Relaxed structures: HfSe2 on SiH

In the stack, the two sheets are strained by up to about 3% to share a cell.

The stack (H14Hf7Se14Si14), relaxed in r2SCAN+rVV10:
49
Lattice="10.0667 0 0 -5.0333 8.718 0 0 0 23.5378" pbc="T T F"
H 0 0 6.992
H 6.471 1.245 6.992
H 2.877 2.491 6.992
H -0.719 3.735 6.991
H 5.753 4.982 6.992
H 2.157 6.228 6.991
H -1.439 7.473 6.992
Si 0 0 8.483
Si 6.469 1.244 8.482
Si 2.877 2.493 8.482
Si -0.72 3.736 8.482
Si 5.754 4.981 8.483
Si 2.157 6.227 8.482
Si -1.438 7.473 8.482
Si 4.312 0.831 9.229
Si 0.722 2.076 9.226
Si 7.191 3.318 9.228
Si 3.597 4.569 9.226
Si -0.001 5.811 9.221
Si -3.596 7.056 9.229
Si 2.875 8.304 9.228
H 4.313 0.83 10.72
H 0.723 2.075 10.716
H 7.191 3.319 10.719
H 3.596 4.57 10.716
H -0.002 5.811 10.71
H -3.596 7.056 10.721
H 2.875 8.305 10.719
Se 6.064 1.001 13.442
Se -0.413 2.247 13.448
Se 3.185 3.488 13.447
Se 6.781 4.739 13.444
Se 3.907 7.225 13.444
Se -2.565 8.475 13.441
Se 0.313 5.983 13.458
Hf 0.31 0.17 14.978
Hf 3.905 1.415 14.98
Hf 7.5 2.661 14.98
Hf 1.03 3.905 14.981
Hf 4.624 5.152 14.98
Hf -1.848 6.397 14.98
Hf 1.749 7.644 14.98
Se 8.219 0.585 16.515
Se 1.748 1.83 16.515
Se 5.343 3.076 16.515
Se -1.129 4.321 16.514
Se 2.468 5.567 16.514
Se 6.062 6.812 16.514
Se -0.409 8.059 16.515
